Relaxed structures from a DFT study of atomic Si adsorbed on Mo(110) precovered with 6.2 Br per nm²

They can include metastable forms and reference structures, such as a clean host or a free molecule. Learned potentials proposed many of the starting structures, and made any amorphous part.

A slab (Br7Mo64Si), relaxed in rev-vdW-DF2 with the first 32 atoms held:
72
Lattice="10.9074 0 0 -3.6358 10.2836 0 0 0 22.5" pbc="T T F"
Mo 0 0 6
Mo 2.727 0 6
Mo 5.454 0 6
Mo 8.181 0 6
Mo -0.909 2.571 6
Mo 1.818 2.571 6
Mo 4.545 2.571 6
Mo 7.272 2.571 6
Mo -1.818 5.142 6
Mo 0.909 5.142 6
Mo 3.636 5.142 6
Mo 6.363 5.142 6
Mo -2.727 7.713 6
Mo 0 7.713 6
Mo 2.727 7.713 6
Mo 5.454 7.713 6
Mo 0.909 1.285 8.226
Mo 3.636 1.285 8.226
Mo 6.363 1.285 8.226
Mo 9.089 1.285 8.226
Mo 0 3.856 8.226
Mo 2.727 3.856 8.226
Mo 5.454 3.856 8.226
Mo 8.181 3.856 8.226
Mo -0.909 6.427 8.226
Mo 1.818 6.427 8.226
Mo 4.545 6.427 8.226
Mo 7.272 6.427 8.226
Mo -1.818 8.998 8.226
Mo 0.909 8.998 8.226
Mo 3.636 8.998 8.226
Mo 6.363 8.998 8.226
Mo 2.71 0.012 10.437
Mo 4.558 2.575 10.44
Mo 0.927 5.133 10.439
Mo 6.34 5.158 10.445
Mo 8.181 7.699 10.44
Mo 4.559 10.27 10.439
Mo 10.896 0.004 10.468
Mo 1.81 2.58 10.468
Mo 7.28 2.568 10.481
Mo 9.989 2.577 10.464
Mo -1.812 5.135 10.481
Mo 3.631 5.146 10.464
Mo 0.014 7.709 10.49
Mo 2.706 7.728 10.468
Mo 5.448 7.716 10.464
Mo 1.826 10.272 10.49
Mo 2.744 3.851 12.55
Mo 4.506 6.455 12.531
Mo 6.374 8.984 12.55
Mo 6.453 1.241 12.571
Mo 0.945 1.26 12.609
Mo 8.121 3.898 12.555
Mo -0.837 6.357 12.571
Mo 0.8 9.075 12.636
Mo 3.675 1.345 12.681
Mo 9.101 1.269 12.748
Mo 0.02 3.851 12.749
Mo 5.445 3.856 12.728
Mo 1.795 6.434 12.746
Mo 7.269 6.435 12.728
Mo -1.861 8.942 12.681
Mo 3.622 9.017 12.746
Si 2.411 0.223 14.499
Br 5.354 2.091 14.765
Br 9.237 3.11 14.764
Br 1.685 4.571 14.81
Br 5.578 5.697 14.765
Br -2.005 7.11 14.765
Br 2.014 8.217 14.786
Br 5.341 9.742 14.81

A slab (Br7Mo64Si), relaxed in rev-vdW-DF2 with the first 32 atoms held:
72
Lattice="10.9074 0 0 -3.6358 10.2836 0 0 0 22.5" pbc="T T F"
Mo 0 0 6
Mo 2.727 0 6
Mo 5.454 0 6
Mo 8.181 0 6
Mo -0.909 2.571 6
Mo 1.818 2.571 6
Mo 4.545 2.571 6
Mo 7.272 2.571 6
Mo -1.818 5.142 6
Mo 0.909 5.142 6
Mo 3.636 5.142 6
Mo 6.363 5.142 6
Mo -2.727 7.713 6
Mo 0 7.713 6
Mo 2.727 7.713 6
Mo 5.454 7.713 6
Mo 0.909 1.285 8.226
Mo 3.636 1.285 8.226
Mo 6.363 1.285 8.226
Mo 9.089 1.285 8.226
Mo 0 3.856 8.226
Mo 2.727 3.856 8.226
Mo 5.454 3.856 8.226
Mo 8.181 3.856 8.226
Mo -0.909 6.427 8.226
Mo 1.818 6.427 8.226
Mo 4.545 6.427 8.226
Mo 7.272 6.427 8.226
Mo -1.818 8.998 8.226
Mo 0.909 8.998 8.226
Mo 3.636 8.998 8.226
Mo 6.363 8.998 8.226
Mo 10.89 0.009 10.438
Mo 7.259 2.567 10.44
Mo -1.801 5.13 10.437
Mo 3.622 5.156 10.438
Mo 0 7.726 10.44
Mo 1.84 10.268 10.446
Mo 2.722 0.007 10.481
Mo -0.901 2.562 10.468
Mo 1.828 2.564 10.464
Mo 4.537 2.574 10.481
Mo 0.92 5.138 10.468
Mo 6.354 5.154 10.49
Mo 2.732 7.709 10.464
Mo 5.474 7.698 10.468
Mo 8.167 7.716 10.49
Mo 4.55 10.28 10.464
Mo 1.806 6.442 12.55
Mo 3.674 8.972 12.53
Mo 3.695 1.243 12.555
Mo 9.072 1.292 12.55
Mo -0.036 3.882 12.608
Mo 5.363 3.902 12.571
Mo 7.38 6.35 12.634
Mo -1.891 9.068 12.571
Mo 0.89 1.29 12.748
Mo 6.373 1.286 12.727
Mo 8.141 3.798 12.682
Mo 2.716 3.873 12.748
Mo 4.559 6.407 12.746
Mo -0.867 6.483 12.682
Mo 0.912 8.988 12.727
Mo 6.387 8.993 12.746
Si -1.498 4.915 14.499
Br 10.133 0.571 14.809
Br 2.579 2.032 14.763
Br 6.463 3.052 14.765
Br 2.839 5.682 14.809
Br 6.167 7.209 14.784
Br -0.723 8.314 14.765
Br 2.601 9.729 14.765
